Relaxed structures from a DFT study of interstitial H at the 1/2⟨110⟩ 60° dislocation in Rh (Fm-3m)

They can include metastable forms and reference structures, such as a clean host or a free molecule. Learned potentials proposed many of the starting structures, and made any amorphous part.

The defect in the perfect supercell (HRh243), relaxed in PBEsol with the first 33 atoms held:
244
Lattice="20.8401 0 1.3369 11.5778 19.6482 1.3369 0 0 8.0214" pbc="T T T"
Rh 5.403 4.366 1.337
Rh 6.947 6.549 1.337
Rh 13.122 8.733 1.337
Rh 6.175 2.183 2.674
Rh 4.631 6.549 2.674
Rh 9.262 6.549 2.674
Rh 23.156 6.549 2.674
Rh 20.068 8.733 2.674
Rh 16.981 10.916 2.674
Rh 5.403 4.366 4.011
Rh 6.947 6.549 4.011
Rh 13.122 8.733 4.011
Rh 22.384 8.733 4.011
Rh 19.296 10.916 4.011
Rh 6.175 2.183 5.348
Rh 4.631 6.549 5.348
Rh 9.262 6.549 5.348
Rh 23.156 6.549 5.348
Rh 20.068 8.733 5.348
Rh 16.981 10.916 5.348
Rh 5.403 4.366 6.685
Rh 6.947 6.549 6.685
Rh 13.122 8.733 6.685
Rh 22.384 8.733 6.685
Rh 19.296 10.916 6.685
Rh 6.175 2.183 8.021
Rh 4.631 6.549 8.021
Rh 9.262 6.549 8.021
Rh 23.156 6.549 8.021
Rh 20.068 8.733 8.021
Rh 16.981 10.916 8.021
Rh 22.384 8.733 9.358
Rh 19.296 10.916 9.358
Rh 0.004 0.002 0
Rh 2.318 0.001 1.337
Rh 6.946 0 1.337
Rh 11.575 0.001 1.337
Rh 16.209 0.098 1.338
Rh 3.86 2.183 1.337
Rh 8.49 2.184 1.337
Rh 13.12 2.186 1.337
Rh 17.763 2.201 1.337
Rh 10.033 4.367 1.337
Rh 14.664 4.373 1.337
Rh 11.577 6.55 1.337
Rh 16.209 6.553 1.337
Rh 8.491 8.731 1.337
Rh 10.035 10.913 1.337
Rh 14.666 10.916 1.337
Rh 11.58 13.097 1.337
Rh 13.124 15.281 1.337
Rh 0.005 0.002 2.675
Rh 4.632 0 2.674
Rh 9.261 0.001 2.674
Rh 13.886 0.005 2.68
Rh 18.534 0.005 2.675
Rh 1.545 2.184 2.674
Rh 10.805 2.184 2.674
Rh 15.433 2.2 2.683
Rh 20.072 2.187 2.674
Rh 3.088 4.366 2.674
Rh 7.718 4.366 2.674
Rh 12.348 4.368 2.674
Rh 16.982 4.373 2.675
Rh 21.613 4.368 2.674
Rh 13.893 6.552 2.674
Rh 18.526 6.552 2.674
Rh 6.175 8.731 2.674
Rh 10.807 8.731 2.674
Rh 15.437 8.734 2.674
Rh 24.699 8.732 2.674
Rh 7.719 10.912 2.674
Rh 12.351 10.914 2.674
Rh 21.61 10.914 2.674
Rh 26.243 10.913 2.674
Rh 9.265 13.093 2.674
Rh 13.895 13.098 2.673
Rh 18.524 13.098 2.674
Rh 23.152 13.095 2.674
Rh 27.787 13.094 2.674
Rh 10.81 15.279 2.673
Rh 15.439 15.281 2.674
Rh 20.066 15.281 2.674
Rh 24.687 15.267 2.674
Rh 29.334 15.271 2.674
Rh 26.153 17.432 2.675
Rh 12.356 17.465 2.674
Rh 16.982 17.465 2.674
Rh 21.605 17.465 2.674
Rh 30.886 17.465 2.674
H 27.782 18.019 2.669
Rh 2.319 0 4.011
Rh 6.946 0 4.011
Rh 11.574 0.001 4.012
Rh 16.207 0.006 4.016
Rh 3.86 2.183 4.011
Rh 8.49 2.183 4.011
Rh 13.119 2.187 4.012
Rh 17.755 2.187 4.011
Rh 10.034 4.366 4.011
Rh 14.664 4.373 4.012
Rh 19.298 4.368 4.011
Rh 11.577 6.55 4.011
Rh 16.209 6.552 4.011
Rh 20.841 6.55 4.011
Rh 8.491 8.731 4.011
Rh 17.753 8.733 4.011
Rh 10.036 10.911 4.01
Rh 14.665 10.916 4.011
Rh 23.927 10.914 4.011
Rh 11.58 13.096 4.01
Rh 16.209 13.099 4.011
Rh 20.839 13.098 4.011
Rh 25.47 13.094 4.011
Rh 13.125 15.281 4.01
Rh 17.752 15.282 4.011
Rh 22.378 15.279 4.012
Rh 27.013 15.271 4.012
Rh 14.669 17.465 4.01
Rh 19.295 17.465 4.011
Rh 23.911 17.465 4.02
Rh 28.603 17.433 4.08
Rh 0.005 0.002 5.347
Rh 4.632 0 5.348
Rh 9.259 0 5.348
Rh 13.89 0.002 5.348
Rh 18.527 0.002 5.348
Rh 1.545 2.184 5.348
Rh 10.805 2.184 5.348
Rh 15.436 2.189 5.348
Rh 20.07 2.185 5.348
Rh 3.088 4.366 5.348
Rh 7.719 4.366 5.348
Rh 12.349 4.369 5.348
Rh 16.981 4.369 5.348
Rh 21.613 4.367 5.348
Rh 13.892 6.554 5.348
Rh 18.525 6.551 5.348
Rh 6.175 8.731 5.348
Rh 10.807 8.731 5.348
Rh 15.437 8.734 5.348
Rh 24.7 8.732 5.348
Rh 7.72 10.912 5.348
Rh 12.351 10.914 5.348
Rh 21.611 10.915 5.348
Rh 26.243 10.914 5.348
Rh 9.266 13.09 5.347
Rh 13.894 13.098 5.348
Rh 18.524 13.099 5.348
Rh 23.154 13.097 5.348
Rh 27.787 13.093 5.348
Rh 10.814 15.277 5.347
Rh 15.438 15.282 5.348
Rh 20.066 15.282 5.348
Rh 24.697 15.279 5.348
Rh 12.358 17.464 5.347
Rh 16.981 17.465 5.347
Rh 21.606 17.465 5.349
Rh 29.338 15.265 5.352
Rh 26.237 17.465 5.353
Rh 30.893 17.464 5.352
Rh 2.318 0.001 6.684
Rh 6.946 0 6.685
Rh 11.573 0.002 6.684
Rh 16.207 0.006 6.68
Rh 3.86 2.183 6.684
Rh 8.49 2.183 6.685
Rh 13.119 2.187 6.684
Rh 17.754 2.187 6.684
Rh 10.034 4.366 6.685
Rh 14.664 4.373 6.683
Rh 19.298 4.369 6.684
Rh 11.578 6.55 6.684
Rh 16.209 6.552 6.684
Rh 20.841 6.55 6.684
Rh 8.491 8.731 6.685
Rh 17.753 8.733 6.684
Rh 10.036 10.911 6.685
Rh 14.665 10.916 6.685
Rh 23.927 10.915 6.684
Rh 11.58 13.096 6.685
Rh 16.209 13.099 6.684
Rh 20.839 13.098 6.684
Rh 25.47 13.097 6.685
Rh 13.125 15.281 6.685
Rh 17.752 15.282 6.684
Rh 22.382 15.281 6.684
Rh 27.014 15.278 6.685
Rh 14.669 17.465 6.685
Rh 19.291 17.465 6.685
Rh 23.923 17.465 6.685
Rh 28.561 17.464 6.684
Rh 4.632 0 8.021
Rh 9.26 0.001 8.022
Rh 13.886 0.005 8.017
Rh 18.534 0.006 8.02
Rh 1.546 2.184 8.021
Rh 10.804 2.184 8.022
Rh 15.432 2.2 8.013
Rh 20.072 2.187 8.021
Rh 3.088 4.367 8.022
Rh 7.718 4.366 8.022
Rh 12.348 4.368 8.022
Rh 16.982 4.373 8.02
Rh 21.613 4.368 8.021
Rh 13.893 6.552 8.021
Rh 18.525 6.552 8.021
Rh 6.175 8.732 8.022
Rh 10.807 8.731 8.022
Rh 15.437 8.734 8.021
Rh 24.7 8.732 8.021
Rh 7.719 10.912 8.022
Rh 12.351 10.914 8.022
Rh 21.612 10.915 8.021
Rh 26.243 10.914 8.022
Rh 9.265 13.093 8.021
Rh 13.894 13.098 8.021
Rh 18.524 13.099 8.021
Rh 23.154 13.097 8.021
Rh 27.787 13.093 8.021
Rh 10.81 15.279 8.022
Rh 15.438 15.281 8.021
Rh 20.066 15.282 8.021
Rh 24.697 15.279 8.021
Rh 29.338 15.264 8.016
Rh 12.355 17.465 8.021
Rh 16.981 17.465 8.022
Rh 21.605 17.464 8.02
Rh 26.238 17.465 8.017
Rh 30.893 17.464 8.015
Rh 28.606 17.431 9.287
Rh 19.299 4.372 9.358
Rh 20.842 6.552 9.358
Rh 17.753 8.734 9.358
Rh 23.927 10.914 9.358
Rh 16.209 13.098 9.358
Rh 20.839 13.098 9.358
Rh 25.47 13.094 9.358
Rh 17.753 15.281 9.358
Rh 22.378 15.279 9.357
Rh 27.013 15.271 9.357
Rh 14.667 17.465 9.358
Rh 19.294 17.465 9.358
Rh 23.911 17.465 9.35
